Relaxed surfaces of Na14Cd3Sb4O20 (P1)

Miller indices refer to the conventional cell with roughly a = 11.4 Å, b = 8.6 Å, c = 7.3 Å, alpha = 114.8°, beta = 51.4°, gamma = 109.4°. A slab's termination, or an adsorbate's site, needn't be the most stable one. Unless it was free, the lattice is the bulk crystal's, which may come from another functional.

A (010) slab (6 Cd, 28 Na, 40 O and 8 Sb atoms), relaxed in r2SCAN with the first 35 atoms held:
82
Lattice="7.2818 0 0 0.1648 8.9196 0 0 0 30.1129" pbc="T T F"
Na 0.61 0.728 11.867
Na 1.509 7.268 11.856
Na 4.363 4.827 12.015
O 6.804 4.11 12.447
O 3.25 8.542 12.44
Sb 5.186 8.081 12.729
Sb 1.44 3.627 12.755
O 3.322 3.068 13.106
O 7.065 7.557 13.107
Na 5.743 2.428 13.598
O 0.832 1.983 13.703
O 4.602 6.453 13.722
Na 2.421 6.817 14.019
Cd 2.865 1.133 14.279
Cd 6.593 5.511 14.293
O 5.012 0.314 14.38
O 1.481 4.819 14.354
Na 0.003 0.009 14.944
Na 3.593 4.118 15.168
O 5.805 3.781 15.74
O 2.322 8.217 15.788
Na 0.721 3.018 15.872
Cd 4.509 7.489 15.92
O 2.846 2.076 16.432
O 6.481 6.54 16.406
Na 5.174 1.729 16.647
Na 1.502 6.111 16.623
O 0.286 1.022 17.013
O 3.95 5.477 16.992
Sb 2.141 0.51 17.398
Sb 5.839 4.89 17.384
O 0.435 4.439 17.765
O 4.212 8.847 17.783
Na 6.829 8.156 17.907
Na 2.765 3.695 18.156
Na 0.102 2.98 7.548
O 2.187 2.868 8.101
O 6.046 7.385 8.129
Na 4.273 2.133 8.188
Cd 0.691 6.596 8.325
O 6.447 1.385 8.749
Na 4.889 5.558 8.725
O 2.614 5.804 8.665
Na 1.551 0.92 9.003
O 0.216 4.568 9.206
O 3.92 0.273 9.31
Sb 2.166 4.093 9.591
Sb 5.94 8.697 9.606
O 4.079 3.768 9.965
Na 3.162 7.414 10.088
O 0.569 8.123 10.071
Na 6.34 2.948 10.424
O 1.492 2.637 10.94
O 5.229 7.124 10.931
Na 6.999 5.813 11.03
Na 3.617 1.691 11.168
O 5.662 0.707 11.55
O 2.027 5.136 11.48
O 5.158 3.385 18.731
O 1.655 7.874 18.74
Na 7.265 2.425 18.796
Na 3.703 6.866 18.81
O 2.067 1.483 19.29
O 5.75 5.901 19.269
Na 4.427 1.196 19.608
Na 0.818 5.673 19.628
O 6.775 0.429 20.163
O 3.182 4.87 20.19
Sb 5.105 4.404 20.499
Sb 1.566 8.877 20.505
Na 5.791 7.58 20.88
Na 2.079 3.114 20.995
O 7.025 3.979 20.973
O 3.479 8.448 20.98
O 4.587 2.718 21.507
O 1.032 7.187 21.497
Cd 6.605 1.957 21.807
Cd 3.046 6.426 21.812
O 1.32 1.218 22.082
O 5.038 5.686 22.058
Na 3.462 1.103 22.6
Na 7.167 5.587 22.584

A (010) slab (6 Cd, 28 Na, 40 O and 8 Sb atoms), relaxed in r2SCAN with the first 36 atoms held:
82
Lattice="7.2818 0 0 0.1648 8.9196 0 0 0 29.7726" pbc="T T F"
O 2.047 1.459 11.724
O 5.724 5.91 11.694
Na 4.279 1.484 12.091
Na 5.178 8.025 12.08
Na 0.75 5.583 12.239
O 6.754 0.378 12.664
O 3.191 4.867 12.671
Sb 5.109 4.384 12.979
Sb 1.573 8.837 12.953
O 6.991 3.824 13.33
O 3.452 8.314 13.331
Na 2.13 3.184 13.822
O 4.501 2.74 13.927
O 0.989 7.209 13.946
Na 6.09 7.573 14.243
Cd 6.534 1.889 14.503
Cd 2.98 6.268 14.517
O 1.399 1.07 14.604
O 5.15 5.576 14.578
Na 3.672 0.765 15.168
Na 7.262 4.875 15.392
O 5.826 0.054 16.012
O 2.193 4.537 15.964
Na 4.39 3.775 16.096
Cd 0.896 8.246 16.144
O 2.868 7.297 16.63
O 6.515 2.832 16.656
Na 5.171 6.868 16.847
Na 1.561 2.485 16.871
O 3.955 1.779 17.237
O 0.337 6.234 17.216
Sb 5.81 1.266 17.622
Sb 2.226 5.647 17.608
O 0.435 0.684 18.007
O 4.104 5.195 17.989
Na 3.216 8.912 18.131
Na 0.289 8.319 7.698
Na 3.751 3.811 7.834
O 5.86 3.721 8.293
O 2.417 8.156 8.284
Na 0.654 2.961 8.494
Cd 4.393 7.403 8.541
O 6.396 6.661 8.851
O 2.8 2.164 8.959
Na 5.186 1.795 9.302
Na 1.546 6.242 9.276
O 0.28 0.938 9.364
O 3.913 5.426 9.448
Sb 2.171 0.543 9.838
Sb 5.865 4.909 9.83
O 0.483 4.522 10.194
O 4.257 8.903 10.245
Na 6.821 8.2 10.485
Na 2.769 3.699 10.715
O 5.172 3.417 11.095
O 1.655 7.894 11.067
Na 3.433 6.611 11.384
Na 7.276 2.46 11.468
Na 6.494 4.417 18.411
O 1.566 4.146 18.848
O 5.324 8.614 18.839
Na 3.691 3.199 19.097
Na 7.368 7.626 19.084
O 2.142 6.656 19.429
O 5.758 2.215 19.452
Na 0.81 1.866 19.918
Na 4.536 6.34 19.886
O 3.176 1.118 20.285
O 6.871 5.558 20.401
Sb 5.077 0.657 20.704
Sb 1.521 5.142 20.697
O 6.961 0.157 21.016
O 3.431 4.727 21.134
Na 2.185 8.338 21.157
Na 6.088 3.625 21.483
O 1.061 3.453 21.611
O 4.701 7.867 21.653
Cd 2.996 2.666 21.984
Cd 6.732 7.163 22.018
O 4.925 1.873 22.247
O 1.446 6.427 22.238
Na 3.567 6.291 22.805

A (100) slab (6 Cd, 28 Na, 40 O and 8 Sb atoms), relaxed in r2SCAN with the first 44 atoms held:
82
Lattice="7.2818 0 0 -3.6129 7.7952 0 0 0 32.4016" pbc="T T F"
Na -0.02 4.19 11.736
O -2.781 6.746 11.683
O 2.846 1.677 11.856
Na 5.174 1.857 12.222
Cd -0.748 7.237 12.585
O 2.047 4.43 12.744
Na 4.279 4.797 12.755
O 0.286 2.152 12.961
O 1.399 7.259 13.411
Sb 2.141 2.486 13.508
Na -3.609 7.791 13.769
O -0.528 5.261 13.911
O 4.048 2.813 14.125
Sb 1.408 5.504 14.398
O 2.157 0.766 14.559
Na -0.617 2.869 14.825
O 3.287 5.829 14.955
Na 5.013 4.556 15.122
O 1.46 3.586 15.174
Cd 4.344 0.827 15.296
Na -1.357 6.665 15.781
O 0.824 6.333 16.114
O 6.316 1.218 16.287
Na 3.263 3.638 16.451
Na 1.337 1.393 16.736
Cd 2.815 6.811 17.107
O -1.723 3.966 17.189
O 3.785 1.699 17.402
Na 0.585 4.477 17.567
O -2.296 6.804 17.801
Sb 5.674 2.031 18.025
O 3.027 4.837 18.322
O 0.27 2.367 18.511
Na -0.185 7.547 18.578
Sb -2.338 5.098 18.833
O 5.641 0.287 18.969
Na 2.6 2.684 19.289
O -0.456 5.392 19.423
O 4.97 3.147 19.625
Na 0.556 0.345 19.741
Na 1.966 5.82 20.108
Na -0.185 3.324 20.614
O 4.337 5.881 20.561
O 2.682 0.811 20.733
Na 3.92 4.547 7.372
O -0.736 1.911 7.502
Na 1.613 1.992 8.021
Cd 6.672 0.009 8.423
O -1.436 4.86 8.357
O 3.931 2.677 8.554
Na 0.78 5.259 8.833
O -2.065 7.702 9.004
Sb 5.837 2.891 9.088
O 3.185 5.789 9.216
O 0.448 3.2 9.656
Na 3.568 0.721 9.782
Sb -2.098 5.975 9.943
O 5.767 1.182 10.155
Na 2.801 3.576 10.39
O -0.223 6.288 10.568
O 5.124 4.076 10.742
Na 0.715 1.233 10.923
Na 2.138 6.683 11.252
Na 4.999 0.994 21.08
Cd -0.902 6.365 21.413
O 1.95 3.504 21.615
O 0.04 1.3 21.838
Na 4.222 3.95 21.876
O 1.3 6.398 22.184
Sb 1.896 1.604 22.393
Na 3.512 6.891 22.525
O -0.641 4.421 22.67
O 3.913 1.8 23.207
Sb 1.278 4.677 23.262
O -1.71 7.643 23.338
Na -0.977 2.351 23.527
O 3.173 4.927 23.778
O 1.245 2.743 24.012
Cd 0.45 7.597 23.975
Na -1.829 5.584 24.328
O 0.553 5.669 24.834
Na 3.176 3.056 24.986

A (1-10) slab (6 Cd, 28 Na, 40 O and 8 Sb atoms), relaxed in r2SCAN with the first 30 atoms held:
82
Lattice="7.2818 0 0 -3.5042 11.2619 0 0 0 26.7157" pbc="T T F"
O 3.95 2.563 11.046
Na 1.502 3.277 11.216
O -0.801 3.738 11.354
Cd 4.509 4.76 11.655
O -2.105 7.085 11.741
Na 0.168 6.475 11.94
O 2.322 5.378 12.061
Cd 3.029 7.749 12.232
O 0.997 8.762 12.4
Na -1.374 9.157 12.63
O 3.486 9.959 12.714
Sb 1.604 10.606 12.846
O 5.724 1.336 12.965
O -0.313 11.169 12.955
Na 0.75 0.724 13.135
Na 3.428 2.12 13.161
Na -0.453 3.875 13.555
O 1.625 3.158 13.905
O 4.212 4.461 13.941
Sb 2.306 5.148 14.063
O 0.451 5.785 14.137
Na -1.944 6.549 14.359
O 3.011 6.949 14.442
Na 5.178 2.603 14.702
Na 0.885 8.018 14.685
O 1.646 10.369 14.826
Na 3.757 9.3 14.933
O -1.312 8.662 15.115
Cd -0.524 10.912 15.258
O 0.989 0.727 15.493
Na -0.053 7.186 7.382
O 0.466 9.375 7.647
Na 3.017 8.736 7.664
O -2.038 8.069 7.834
O -3.115 10.625 7.833
Na 5.085 0.229 8.077
Sb -1.315 10.019 8.155
O 2.841 0.543 8.432
Na 0.768 1.689 8.473
Na 3.538 3.014 8.776
O 1.42 3.918 8.847
O 5.792 2.199 8.97
Cd -0.581 4.457 9.15
O 4.667 5.493 9.378
Na 2.28 5.827 9.601
O -0.182 6.824 9.64
Sb -2.089 7.368 9.75
O 3.28 7.964 9.889
Na 0.931 8.875 10.064
O -1.424 9.387 10.052
Na 3.754 10.328 10.376
Na 2.804 0.506 10.696
O 0.421 1.263 10.92
Sb 5.835 1.875 10.894
O 1.632 11.161 10.852
Na 6.094 0.813 15.827
O 3.451 1.951 15.839
Sb 1.571 2.595 15.876
O -0.367 3.149 15.986
O 2.193 4.559 16.112
Na 4.393 4.22 16.253
Na 0.123 5.46 16.383
Na 2.915 6.965 16.75
O 5.289 6.329 16.856
O 0.616 7.746 17.084
Sb -1.252 8.369 17.085
O 4.122 8.964 17.326
Na 1.652 9.854 17.306
O -0.693 10.229 17.574
Cd -2.685 11.256 17.724
O 1.536 2.268 17.873
O 6.063 0.636 18.123
Na 3.79 1.387 18.066
Cd -0.687 2.787 18.272
O 4.588 3.897 18.472
Na 2.299 4.256 18.677
Sb 5.214 5.732 18.742
O -0.278 4.995 19.022
O -1.338 7.597 19.083
O 3.418 6.309 19.246
Na 0.886 6.92 19.208
Na 3.981 8.497 19.539

A (2-11) slab (6 Cd, 28 Na, 40 O and 8 Sb atoms), relaxed in r2SCAN with the first 28 atoms held:
82
Lattice="8.6155 0 0 -3.9543 10.9258 0 0 0 25.5265" pbc="T T F"
Na 2.209 9.028 10.954
O 6.673 0.67 11.151
Na 4.3 3.881 11.155
O 4.685 6.166 11.155
Cd 7.361 2.91 11.719
Cd 5.376 8.307 11.669
O -0.439 5.155 11.785
O -2.342 10.612 11.841
O 2.257 4.29 12.203
Na 1.829 2.043 12.29
Na -0.071 7.394 12.319
O 0.314 9.771 12.27
Na 4.682 1.354 12.763
Na 2.929 6.477 12.763
Na 2.303 10.504 12.957
Na 6.102 5.551 13.186
Na 8.553 0.156 13.282
O 5.666 3.296 13.265
O 3.682 8.777 13.287
O -0.336 2.328 13.721
O -2.305 7.85 13.721
Na 0.549 4.637 13.83
Cd -1.356 10.073 13.857
Na 3.535 3.772 14.26
O 3.149 1.37 14.372
O 1.216 6.805 14.408
Na 1.48 8.974 14.582
O 5.956 0.824 14.768
Na 1.73 5.309 7.465
Na -0.295 10.798 7.493
O 4.487 1.784 8.034
O 2.457 7.268 8.028
Na 4.821 4.023 8.146
Na 2.893 9.508 8.125
O 7.209 0.962 8.402
O 5.158 6.251 8.371
Na -2.648 8.441 8.629
Cd -0.677 2.998 8.679
O 0.07 5.037 8.929
O -1.854 10.632 9.028
Na 2.505 2.1 9.145
Na 0.47 7.499 9.081
O 2.851 4.654 9.372
O 0.947 10.131 9.357
Sb 5.571 1.186 9.548
Sb 3.627 6.645 9.493
O 6.033 3.124 9.895
O 4.074 8.583 9.854
Na -1.92 5.731 10.035
Na 0.08 0.156 10.05
O 0.732 2.807 10.393
O -1.195 8.29 10.413
Sb -0.784 10.215 10.629
O 3.86 1.242 10.734
Sb 1.183 4.768 10.668
O 1.835 6.71 10.713
O 4.072 6.297 14.775
Sb 6.68 2.791 14.897
Sb 4.686 8.226 14.926
O -1.523 4.731 15.149
O -3.495 10.163 15.204
Na 1.223 1.989 15.492
Na -0.868 7.126 15.483
O 1.88 4.335 15.693
O -0.18 9.842 15.676
Sb 4.29 0.91 16.031
O 4.932 2.878 16.034
Sb 2.295 6.264 15.998
O 3.008 8.285 16.168
Na 5.329 5.281 16.437
O -0.804 2.46 16.493
Na 7.355 0.213 16.592
O -2.788 7.941 16.587
Cd -0.068 4.477 16.837
Cd -2.051 10.016 16.888
O 2.619 1.125 17.123
O 0.671 6.527 17.142
Na 1.047 8.92 17.449
O 5.334 0.228 17.472
Na 3.15 3.457 17.497
O 3.42 5.744 17.499
Na 4.209 7.651 18.096
